Relaxed point defects in TiAl2Ac2BaO9 (P3m1)

Each is one defect in a periodic cell, named by the atoms that it adds and removes. Nearby atoms may have rearranged, and its site needn't be the most stable one. Unless it was free, the lattice is the bulk crystal's, which may come from another functional.

One interstitial Ag atom (Ac12AgAl12Ba6O54Ti6, charge +1), loosely relaxed in r2SCAN:
91
Lattice="8.2878 4.785 0 0 9.5699 0 0 0 13.541" pbc="T T T"
Ti 2.747 4.708 0.029
Ti 8.22 4.804 0.003
O 2.75 6.408 1.049
O 0.003 1.64 1.117
O 4.156 4.025 1.149
O 6.867 4.007 1.101
Ba 0.002 6.411 1.114
Ba 5.49 6.413 1.115
O 6.918 8.786 1.094
O 5.498 11.213 1.118
O 1.342 4.028 1.156
O 1.312 8.793 1.245
O 4.183 8.794 1.257
Ba 2.747 1.914 1.536
Al 5.561 3.237 2.302
Al 2.749 8.002 2.301
Al 8.222 8.022 2.303
O 5.536 4.793 3.398
Ac 8.275 4.817 3.373
Ac 2.748 4.888 3.408
O 1.411 7.188 3.408
O 4.082 7.188 3.413
O 6.893 7.227 3.388
Ac 5.508 9.602 3.374
O 8.239 9.579 3.397
O 6.891 12.018 3.391
O 1.296 2.463 3.498
O 4.198 2.46 3.496
O 2.744 9.583 3.466
Al 5.516 6.405 4.433
Al 8.267 11.191 4.433
Al 2.748 1.613 4.558
O 1.369 5.588 5.543
O 4.127 5.589 5.547
O 5.504 8.002 5.547
O 8.285 12.789 5.547
O 1.362 0.817 5.596
O 2.748 3.211 5.586
Ac 5.526 3.216 5.612
O 6.905 5.605 5.558
Ac 2.749 7.995 5.602
Ac 8.259 8.003 5.613
O 4.132 10.383 5.595
O 6.877 10.394 5.561
Ti 2.748 4.796 6.747
Ti 8.268 4.799 6.768
Ti 5.514 9.584 6.767
O 2.747 6.404 7.848
Ba 2.747 1.592 7.873
O 1.345 3.994 7.859
O 4.149 3.993 7.861
Ba 5.517 6.376 7.865
O 8.268 6.394 7.892
O 1.382 8.766 7.878
O 4.113 8.764 7.877
O 6.899 8.756 7.869
O 5.512 11.18 7.89
Ba 8.266 11.163 7.864
O 6.882 13.537 7.87
Al 2.748 7.975 8.958
Al 8.257 7.971 9.024
Al 5.522 12.754 9.025
Ac 2.746 4.678 10.017
O 1.375 2.462 10.102
O 4.116 2.462 10.106
O 5.557 4.739 10.142
O 1.365 7.129 10.094
O 4.128 7.126 10.093
Ac 5.502 9.546 10.104
O 8.229 9.525 10.14
Ac 8.28 14.331 10.107
O 6.933 7.169 10.178
O 2.75 9.516 10.178
O 6.847 11.951 10.176
Al 2.742 1.643 11.108
Al 5.565 6.328 11.167
Al 8.216 11.113 11.167
Ac 2.749 7.448 12.057
O 1.159 0.954 12.164
O 4.337 10.521 12.168
O 1.352 5.475 12.279
O 4.14 5.475 12.275
O 0.026 7.98 12.322
O 5.459 7.983 12.321
O 2.743 3.145 12.38
Ac 5.519 3.194 12.356
O 6.85 5.565 12.357
Ac 8.265 7.975 12.356
O 6.929 10.345 12.351
Ag 2.749 9.665 13.294
Ti 5.561 9.591 13.538

One interstitial Ag atom (Ac12AgAl12Ba6O54Ti6, charge +3), loosely relaxed in r2SCAN:
91
Lattice="8.2878 4.785 0 0 9.5699 0 0 0 13.541" pbc="T T T"
Ba 5.524 6.281 1.005
O 4.09 8.675 1.018
O 6.958 8.676 1.017
O 0.027 1.561 1.104
O 1.387 3.934 1.101
O 4.156 3.943 1.115
O 2.735 6.346 1.104
O 1.375 8.72 1.097
Ba 2.774 11.109 1.068
O 5.525 11.118 1.096
Ba 8.274 11.108 1.071
O 6.894 13.513 1.117
Al 0.08 3.136 2.209
Al 5.525 3.222 2.154
Al 2.678 7.92 2.21
Ac 5.523 9.026 2.925
Ac 2.779 4.779 3.332
Ac 8.275 4.78 3.33
O 4.1 7.097 3.349
O 6.944 7.095 3.342
O 4.129 11.942 3.334
O 6.914 11.948 3.335
O 1.37 2.374 3.377
O 5.521 4.696 3.439
O 1.388 7.161 3.371
O 2.761 9.493 3.386
O 8.285 9.494 3.386
Al 2.672 1.585 4.423
Al 0.092 6.373 4.423
Al 5.526 6.352 4.426
Ag 5.525 11.168 4.469
O 2.772 3.26 5.542
O 5.528 8.067 5.488
O 8.281 12.829 5.541
O 1.393 0.833 5.564
O 1.375 5.618 5.559
O 4.134 5.681 5.587
O 6.924 5.681 5.58
Ac 2.781 7.97 5.561
Ac 8.268 7.974 5.557
O 4.074 10.412 5.562
O 6.982 10.417 5.564
Ac 5.531 3.724 6.031
Ti 2.651 4.839 6.796
Ti 0.118 9.629 6.795
Ti 5.526 9.532 6.858
O 0.028 1.655 7.87
Ba 2.786 1.654 7.912
O 1.339 4.016 7.869
O 2.737 6.44 7.87
O 1.426 8.8 7.868
O 4.137 8.792 7.853
O 6.916 8.791 7.851
O 5.525 11.216 7.855
Ba 8.266 11.223 7.913
O 4.124 4.053 7.961
O 6.928 4.053 7.964
Ba 5.525 6.452 7.972
Al 0.019 3.198 9.063
Al 5.526 3.205 9.14
Al 2.744 7.983 9.064
Ac 0.005 0.015 10.141
Ac 2.758 4.8 10.142
O 4.114 7.198 10.15
O 2.772 9.548 10.15
O 8.28 9.548 10.149
Ac 5.525 9.585 10.125
O 1.37 2.416 10.158
O 5.525 4.765 10.196
O 1.394 7.201 10.158
O 6.937 7.199 10.15
O 4.179 11.975 10.179
O 6.872 11.974 10.179
Al 2.762 1.595 11.186
Al 0.002 6.38 11.187
Al 5.525 6.38 11.196
Ac 0.011 3.158 12.349
O 2.767 3.179 12.32
O 1.376 5.556 12.318
O 4.129 5.573 12.32
O 6.922 5.573 12.321
O 5.524 7.976 12.278
O 1.386 10.342 12.317
O 4.158 10.351 12.299
O 6.893 10.351 12.298
O 8.281 12.749 12.32
Ac 5.526 3.203 12.357
Ac 2.753 7.943 12.35
Ti 5.526 9.58 13.394
Ti 2.734 4.761 13.511
Ti 0.028 9.546 13.509

One interstitial Ag atom (Ac12AgAl12Ba6O54Ti6, charge +2, atomic moments summing to 0.9 μB), loosely relaxed in r2SCAN:
91
Lattice="8.2878 4.785 0 0 9.5699 0 0 0 13.541" pbc="T T T"
Ba 5.525 6.287 1.016
O 4.092 8.677 1.014
O 6.957 8.678 1.012
O 0.026 1.563 1.102
O 1.386 3.932 1.096
O 4.168 3.95 1.089
O 2.738 6.347 1.102
O 1.376 8.717 1.093
Ba 2.775 11.115 1.081
O 5.525 11.114 1.094
Ba 8.274 11.114 1.082
O 6.883 13.521 1.09
Al 0.076 3.135 2.218
Al 5.525 3.204 2.191
Al 2.683 7.918 2.217
Ac 5.522 9.056 2.934
O 4.077 2.419 3.308
Ac 2.782 4.764 3.333
O 4.107 7.106 3.345
O 6.938 7.106 3.339
O 6.969 11.994 3.309
Ac 8.273 14.336 3.332
O 1.352 2.377 3.388
O 5.522 4.716 3.427
O 1.407 7.16 3.383
O 2.757 9.495 3.374
O 8.286 9.496 3.374
Al 2.691 1.585 4.419
Al 0.072 6.369 4.417
Al 5.526 6.361 4.422
Ag 5.526 11.151 4.511
O 1.361 0.833 5.55
O 1.407 5.614 5.545
O 5.527 8.049 5.493
O 2.773 3.254 5.558
O 4.139 5.677 5.583
O 6.918 5.677 5.577
Ac 2.785 7.978 5.562
Ac 8.263 7.983 5.561
O 3.995 10.339 5.62
O 7.061 10.344 5.621
O 8.282 12.826 5.557
Ac 5.53 3.708 6.004
Ti 2.652 4.84 6.787
Ti 5.525 9.548 6.825
Ti 0.116 9.628 6.787
O 0.023 1.655 7.874
Ba 2.784 1.651 7.903
O 1.337 4.019 7.871
O 2.739 6.44 7.873
O 1.427 8.804 7.871
O 4.151 8.785 7.882
O 6.901 8.785 7.881
O 5.526 11.222 7.851
Ba 8.268 11.22 7.904
O 4.13 4.052 7.961
O 6.922 4.052 7.964
Ba 5.525 6.453 7.963
Al 0.008 3.202 9.056
Al 5.526 3.208 9.129
Al 2.755 7.987 9.057
Ac 0.004 0.015 10.133
Ac 2.758 4.801 10.133
Ac 5.525 9.584 10.113
O 1.364 2.418 10.159
O 5.526 4.763 10.199
O 1.399 7.203 10.159
O 4.113 7.192 10.156
O 6.937 7.193 10.156
O 2.77 9.549 10.154
O 8.282 9.549 10.154
O 4.177 11.974 10.174
O 6.874 11.972 10.174
Al 2.76 1.596 11.186
Al 0.003 6.381 11.186
Al 5.525 6.38 11.196
Ac 0.011 3.162 12.347
O 2.766 3.181 12.314
O 1.38 5.561 12.314
O 4.129 5.576 12.316
O 6.922 5.576 12.318
Ac 2.753 7.947 12.347
O 5.524 7.977 12.277
O 1.383 10.346 12.313
O 4.156 10.356 12.3
O 6.895 10.355 12.299
O 8.282 12.751 12.314
Ac 5.526 3.201 12.359
Ti 5.526 9.579 13.392
Ti 2.744 4.76 13.515
Ti 0.018 9.544 13.514
